Relaxed surfaces of CoTaTi3O10 (C2/m)

Miller indices refer to the conventional cell with roughly a = 10.2 Å, b = 3.8 Å, c = 19.0 Å, beta = 111.7°. A slab's termination, or an adsorbate's site, needn't be the most stable one. Unless it was free, the lattice is the bulk crystal's, which may come from another functional.

A (001) slab with H2O added as an adsorbate (6 Co, 2 H, 61 O, 6 Ta and 18 Ti atoms), relaxed in r2SCAN with the first 27 atoms held:
93
Lattice="-5.7278 5.0813 0 -5.7278 -5.0813 0 0 0 31.3231" pbc="T T F"
O -7.641 -1.081 6.257
O -3.825 -1.08 6.258
O -5.732 4.001 6.255
O -9.551 0.966 6.931
O -5.732 0.966 6.931
O -1.914 0.966 6.931
Co -5.732 -4.498 7.025
Co -7.642 0.583 7.025
Co -3.824 0.583 7.026
O -5.733 -2.708 7.674
Ta -7.642 -2.252 7.681
Ta -3.823 -2.252 7.681
O -7.642 2.374 7.671
O -3.824 2.375 7.672
Ta -5.733 2.831 7.678
O -7.641 -0.374 8.553
O -3.822 -0.374 8.553
O -5.732 4.706 8.552
O -7.643 -2.482 9.723
O -3.822 -2.482 9.723
O -5.733 2.598 9.722
Ti -7.643 -0.626 10.472
Ti -3.824 -0.626 10.473
Ti -5.733 4.462 10.473
O -9.55 -0.274 10.611
O -5.733 -0.273 10.61
O -1.914 -0.274 10.612
O -5.732 -3.892 11.188
O -7.642 1.189 11.189
O -3.823 1.188 11.19
Ti -9.549 1.545 11.326
Ti -5.732 1.547 11.321
Ti -1.916 1.545 11.331
O -7.642 -1.69 12.065
O -3.823 -1.69 12.065
O -5.732 3.394 12.064
O -9.551 1.225 13.241
O -5.733 1.227 13.24
O -1.913 1.224 13.246
Ti -7.642 -2.022 13.98
Ti -3.821 -2.01 13.976
Ti -5.735 3.072 13.973
O -9.551 -1.656 14.112
O -5.732 -1.656 14.111
O -1.914 -1.655 14.114
O -7.642 -0.195 14.709
O -3.823 -0.195 14.715
O -5.732 4.887 14.716
Ti -9.548 0.16 14.843
Ti -5.735 0.161 14.838
Ti -1.913 0.16 14.869
O -7.643 -3.075 15.587
O -3.821 -3.072 15.581
O -5.735 2.01 15.58
O -9.545 -0.157 16.758
O -5.738 -0.158 16.754
O -1.914 -0.16 16.774
Ti -3.817 -3.382 17.487
Ti -5.74 1.701 17.482
Ti -1.915 1.675 17.505
O -5.734 -3.029 17.627
O -7.642 2.043 17.649
O -3.823 2.053 17.63
O -7.641 -1.575 18.227
O -3.821 -1.575 18.223
O -5.736 3.506 18.226
Ti -9.547 -1.222 18.348
Ti -5.737 -1.223 18.341
Ti -1.915 -1.226 18.415
O -9.576 0.644 19.092
O -5.713 0.64 19.086
O -1.916 0.634 19.112
O -5.721 -1.453 20.274
O -1.919 -1.486 20.317
O -9.547 -1.448 20.271
Ta -9.555 0.447 21.114
Ta -5.734 0.443 21.103
O -7.645 0.907 21.094
O -5.746 -4.195 21.158
Ta -1.916 0.38 21.167
O -3.815 0.873 21.16
Co -5.778 -2.398 21.804
Co -3.798 2.678 21.795
O -7.648 -2.799 21.903
O -3.863 -2.808 21.939
O -5.697 2.277 21.882
Co -7.634 2.633 21.925
O -9.508 -0.723 22.555
O -5.813 -0.71 22.565
O -1.91 -0.73 22.626
H -7.22 0.917 23.681
O -7.628 1.8 23.706
H -8.56 1.655 23.925

A (001) slab with NH3 added as an adsorbate (6 Co, 3 H, 1 N, 60 O, 6 Ta and 18 Ti atoms), relaxed in r2SCAN with the first 27 atoms held:
94
Lattice="-5.7278 5.0813 0 -5.7278 -5.0813 0 0 0 31.3231" pbc="T T F"
O -7.641 -1.081 6.257
O -3.825 -1.08 6.258
O -5.732 4.001 6.255
O -9.551 0.966 6.931
O -5.732 0.966 6.931
O -1.914 0.966 6.931
Co -5.732 -4.498 7.025
Co -7.642 0.583 7.025
Co -3.824 0.583 7.026
O -5.733 -2.708 7.674
Ta -7.642 -2.252 7.681
Ta -3.823 -2.252 7.681
O -7.642 2.374 7.671
O -3.824 2.375 7.672
Ta -5.733 2.831 7.678
O -7.641 -0.374 8.553
O -3.822 -0.374 8.553
O -5.732 4.706 8.552
O -7.643 -2.482 9.723
O -3.822 -2.482 9.723
O -5.733 2.598 9.722
Ti -7.643 -0.626 10.472
Ti -3.824 -0.626 10.473
Ti -5.733 4.462 10.473
O -9.55 -0.274 10.611
O -5.733 -0.273 10.61
O -1.914 -0.274 10.612
O -5.733 -3.892 11.188
O -7.641 1.188 11.19
O -3.823 1.189 11.189
Ti -9.549 1.546 11.331
Ti -5.733 1.547 11.32
Ti -1.916 1.545 11.324
O -7.642 -1.69 12.066
O -3.824 -1.69 12.065
O -5.732 3.393 12.064
O -9.551 1.224 13.245
O -5.732 1.225 13.241
O -1.913 1.225 13.241
Ti -7.641 -2.011 13.977
Ti -3.821 -2.024 13.981
Ti -5.727 3.069 13.976
O -9.551 -1.657 14.115
O -5.733 -1.657 14.111
O -1.914 -1.657 14.111
O -7.641 -0.195 14.714
O -3.823 -0.195 14.71
O -5.733 4.886 14.714
Ti -5.732 0.162 14.838
Ti -1.918 0.159 14.838
Ti -9.553 0.159 14.869
O -7.644 -3.074 15.582
O -3.824 -3.075 15.586
O -5.731 2.007 15.582
O -9.552 -0.16 16.77
O -5.729 -0.161 16.757
O -1.919 -0.161 16.756
Ti -9.552 1.668 17.504
Ti -5.726 1.694 17.489
Ti -1.921 1.695 17.488
O -5.732 -3.035 17.631
O -7.642 2.045 17.629
O -3.823 2.037 17.648
O -7.644 -1.579 18.222
O -3.823 -1.577 18.22
O -5.731 3.503 18.219
Ti -5.726 -1.226 18.341
Ti -1.918 -1.229 18.337
Ti -9.55 -1.234 18.414
O -9.549 0.634 19.111
O -5.748 0.636 19.097
O -1.898 0.634 19.094
O -9.556 -1.498 20.301
O -5.729 -1.463 20.271
O -1.911 -1.465 20.27
Ta -5.731 0.422 21.119
Ta -1.913 0.42 21.112
O -3.823 0.881 21.121
O -5.72 -4.232 21.157
Ta -9.55 0.354 21.159
O -7.653 0.856 21.155
Co -5.7 -2.428 21.788
Co -7.678 2.657 21.791
O -7.598 -2.827 21.909
O -3.824 -2.823 21.894
O -5.777 2.254 21.923
Co -3.822 2.611 21.945
O -5.688 -0.752 22.563
O -9.542 -0.742 22.64
O -1.967 -0.745 22.566
H -3.587 0.871 23.734
N -3.81 1.865 23.723
H -4.726 2.007 24.134
H -3.113 2.375 24.255

A (001) slab with NH3 added as an adsorbate (6 Co, 3 H, 1 N, 60 O, 6 Ta and 18 Ti atoms), relaxed in r2SCAN with the first 27 atoms held:
94
Lattice="-5.7278 5.0813 0 -5.7278 -5.0813 0 0 0 31.3231" pbc="T T F"
O -7.641 -1.081 6.257
O -3.825 -1.08 6.258
O -5.732 4.001 6.255
O -9.551 0.966 6.931
O -5.732 0.966 6.931
O -1.914 0.966 6.931
Co -5.732 -4.498 7.025
Co -7.642 0.583 7.025
Co -3.824 0.583 7.026
O -5.733 -2.708 7.674
Ta -7.642 -2.252 7.681
Ta -3.823 -2.252 7.681
O -7.642 2.374 7.671
O -3.824 2.375 7.672
Ta -5.733 2.831 7.678
O -7.641 -0.374 8.553
O -3.822 -0.374 8.553
O -5.732 4.706 8.552
O -7.643 -2.482 9.723
O -3.822 -2.482 9.723
O -5.733 2.598 9.722
Ti -7.643 -0.626 10.472
Ti -3.824 -0.626 10.473
Ti -5.733 4.462 10.473
O -9.55 -0.274 10.611
O -5.733 -0.273 10.61
O -1.914 -0.274 10.612
O -5.732 -3.891 11.189
O -7.642 1.188 11.189
O -3.823 1.188 11.189
Ti -9.549 1.547 11.327
Ti -5.733 1.543 11.325
Ti -1.916 1.546 11.327
O -7.641 -1.69 12.065
O -3.825 -1.69 12.065
O -5.732 3.394 12.062
O -9.549 1.226 13.243
O -5.731 1.228 13.242
O -1.914 1.226 13.243
Ti -7.642 -2.015 13.982
Ti -3.819 -2.014 13.983
Ti -5.731 3.071 13.963
O -9.551 -1.654 14.109
O -5.732 -1.655 14.114
O -1.913 -1.654 14.109
O -7.641 -0.195 14.713
O -3.822 -0.195 14.714
O -5.732 4.889 14.71
Ti -9.551 0.164 14.847
Ti -1.911 0.164 14.848
Ti -5.732 0.153 14.858
O -7.638 -3.075 15.585
O -3.825 -3.074 15.586
O -5.732 2.017 15.575
O -9.547 -0.16 16.759
O -1.914 -0.161 16.759
O -5.733 -0.143 16.767
Ti -9.547 1.677 17.504
Ti -5.73 1.698 17.455
Ti -1.915 1.677 17.504
O -5.731 -3.048 17.648
O -7.641 2.038 17.629
O -3.822 2.038 17.626
O -7.639 -1.582 18.214
O -3.824 -1.582 18.217
O -5.731 3.511 18.195
Ti -5.731 -1.252 18.393
Ti -9.552 -1.231 18.356
Ti -1.912 -1.233 18.357
O -9.538 0.618 19.109
O -1.927 0.617 19.108
O -5.726 0.677 19.112
O -9.557 -1.513 20.262
O -5.735 -1.483 20.267
O -1.904 -1.513 20.263
Ta -5.729 0.363 21.041
O -5.729 -4.268 21.16
Ta -9.557 0.367 21.152
Ta -1.899 0.367 21.151
O -7.622 0.787 21.155
O -3.838 0.786 21.155
O -5.731 2.21 21.825
Co -7.632 2.599 21.785
Co -3.83 2.598 21.783
O -7.681 -2.881 21.9
O -3.781 -2.884 21.911
Co -5.733 -2.54 21.986
O -9.556 -0.823 22.568
O -1.91 -0.822 22.568
O -5.728 -0.774 22.67
H -5.712 -1.049 23.614
N -5.733 -3.017 23.793
H -6.533 -3.62 23.987
H -4.915 -3.595 23.981

A (001) slab with NH3 added as an adsorbate (6 Co, 3 H, 1 N, 60 O, 6 Ta and 18 Ti atoms), relaxed in r2SCAN with the first 27 atoms held:
94
Lattice="-5.7278 5.0813 0 -5.7278 -5.0813 0 0 0 31.3231" pbc="T T F"
O -7.641 -1.081 6.257
O -3.825 -1.08 6.258
O -5.732 4.001 6.255
O -9.551 0.966 6.931
O -5.732 0.966 6.931
O -1.914 0.966 6.931
Co -5.732 -4.498 7.025
Co -7.642 0.583 7.025
Co -3.824 0.583 7.026
O -5.733 -2.708 7.674
Ta -7.642 -2.252 7.681
Ta -3.823 -2.252 7.681
O -7.642 2.374 7.671
O -3.824 2.375 7.672
Ta -5.733 2.831 7.678
O -7.641 -0.374 8.553
O -3.822 -0.374 8.553
O -5.732 4.706 8.552
O -7.643 -2.482 9.723
O -3.822 -2.482 9.723
O -5.733 2.598 9.722
Ti -7.643 -0.626 10.472
Ti -3.824 -0.626 10.473
Ti -5.733 4.462 10.473
O -9.55 -0.274 10.611
O -5.733 -0.273 10.61
O -1.914 -0.274 10.612
O -5.732 -3.891 11.187
O -7.642 1.188 11.189
O -3.823 1.188 11.189
Ti -9.549 1.545 11.324
Ti -5.733 1.547 11.327
Ti -1.917 1.545 11.324
O -7.641 -1.69 12.065
O -3.824 -1.69 12.065
O -5.732 3.394 12.063
O -9.551 1.225 13.241
O -5.732 1.226 13.244
O -1.913 1.225 13.241
Ti -7.638 -2.01 13.977
Ti -3.825 -2.009 13.977
Ti -5.732 3.057 13.977
O -9.551 -1.656 14.11
O -5.732 -1.655 14.113
O -1.914 -1.656 14.11
O -7.642 -0.194 14.712
O -3.822 -0.194 14.713
O -5.732 4.887 14.71
Ti -9.554 0.16 14.838
Ti -1.911 0.161 14.84
Ti -5.733 0.16 14.869
O -7.639 -3.073 15.581
O -3.825 -3.073 15.581
O -5.733 2.008 15.585
O -9.553 -0.159 16.756
O -5.733 -0.159 16.768
O -1.911 -0.159 16.757
Ti -7.633 -3.386 17.488
Ti -3.83 -3.386 17.486
Ti -5.732 1.67 17.501
O -5.732 -3.043 17.645
O -7.641 2.047 17.629
O -3.823 2.047 17.629
O -7.64 -1.578 18.22
O -3.825 -1.578 18.22
O -5.732 3.505 18.219
Ti -9.556 -1.228 18.338
Ti -1.91 -1.228 18.34
Ti -5.733 -1.232 18.417
O -9.537 0.635 19.094
O -5.732 0.635 19.11
O -1.927 0.636 19.096
O -9.55 -1.464 20.27
O -5.734 -1.499 20.299
O -1.913 -1.463 20.269
O -5.731 -4.2 21.123
Ta -9.55 0.42 21.113
Ta -1.913 0.422 21.116
Ta -5.731 0.357 21.156
O -7.629 0.851 21.157
O -3.834 0.855 21.153
Co -7.61 2.655 21.788
Co -3.857 2.655 21.789
O -7.685 -2.826 21.919
O -3.778 -2.825 21.912
Co -5.729 -2.468 21.944
O -5.732 2.258 21.892
O -9.604 -0.748 22.565
O -5.728 -0.741 22.637
O -1.869 -0.75 22.563
H -5.592 -4.222 23.73
N -5.719 -3.211 23.723
H -6.6 -2.98 24.168
H -4.955 -2.773 24.226

A (001) slab (6 Co, 60 O, 6 Ta and 18 Ti atoms), relaxed in r2SCAN with the first 27 atoms held:
90
Lattice="-5.7278 5.0813 0 -5.7278 -5.0813 0 0 0 31.3231" pbc="T T F"
O -7.641 -1.081 6.257
O -3.825 -1.08 6.258
O -5.732 4.001 6.255
O -9.551 0.966 6.931
O -5.732 0.966 6.931
O -1.914 0.966 6.931
Co -5.732 -4.498 7.025
Co -7.642 0.583 7.025
Co -3.824 0.583 7.026
O -5.733 -2.708 7.674
Ta -7.642 -2.252 7.681
Ta -3.823 -2.252 7.681
O -7.642 2.374 7.671
O -3.824 2.375 7.672
Ta -5.733 2.831 7.678
O -7.641 -0.374 8.553
O -3.822 -0.374 8.553
O -5.732 4.706 8.552
O -7.643 -2.482 9.723
O -3.822 -2.482 9.723
O -5.733 2.598 9.722
Ti -7.643 -0.626 10.472
Ti -3.824 -0.626 10.473
Ti -5.733 4.462 10.473
O -9.55 -0.274 10.611
O -5.733 -0.273 10.61
O -1.914 -0.274 10.612
O -5.732 -3.891 11.187
O -7.642 1.189 11.189
O -3.823 1.189 11.189
Ti -9.549 1.546 11.325
Ti -5.733 1.548 11.321
Ti -1.916 1.546 11.325
O -7.642 -1.691 12.066
O -3.823 -1.691 12.066
O -5.732 3.392 12.064
O -9.551 1.223 13.241
O -5.733 1.224 13.24
O -1.914 1.223 13.241
Ti -7.641 -2.016 13.981
Ti -3.824 -2.016 13.981
Ti -5.732 3.065 13.979
O -9.551 -1.659 14.113
O -5.733 -1.659 14.112
O -1.914 -1.659 14.112
O -7.642 -0.196 14.711
O -3.823 -0.196 14.711
O -5.733 4.885 14.711
Ti -9.551 0.161 14.843
Ti -5.733 0.163 14.842
Ti -1.914 0.161 14.844
O -7.642 -3.078 15.583
O -3.823 -3.078 15.583
O -5.733 2.004 15.582
O -9.551 -0.165 16.758
O -5.733 -0.165 16.758
O -1.915 -0.165 16.758
Ti -9.551 1.68 17.5
Ti -5.733 1.68 17.5
Ti -1.914 1.68 17.5
O -5.733 -3.044 17.636
O -7.642 2.037 17.636
O -3.823 2.037 17.636
O -7.642 -1.582 18.212
O -3.823 -1.582 18.212
O -5.733 3.5 18.213
Ti -5.733 -1.229 18.35
Ti -9.552 -1.229 18.351
Ti -1.914 -1.23 18.351
O -9.551 0.627 19.101
O -5.733 0.626 19.1
O -1.914 0.627 19.101
O -9.55 -1.481 20.272
O -5.732 -1.481 20.271
O -1.914 -1.481 20.272
Ta -9.55 0.395 21.144
Ta -5.731 0.395 21.144
Ta -1.913 0.395 21.144
O -3.822 0.851 21.15
O -5.731 -4.23 21.151
O -7.641 0.851 21.151
Co -5.731 -2.438 21.798
Co -7.641 2.643 21.798
Co -3.822 2.642 21.799
O -7.641 -2.822 21.893
O -3.822 -2.822 21.893
O -5.732 2.259 21.892
O -9.55 -0.775 22.568
O -5.731 -0.775 22.568
O -1.913 -0.775 22.568
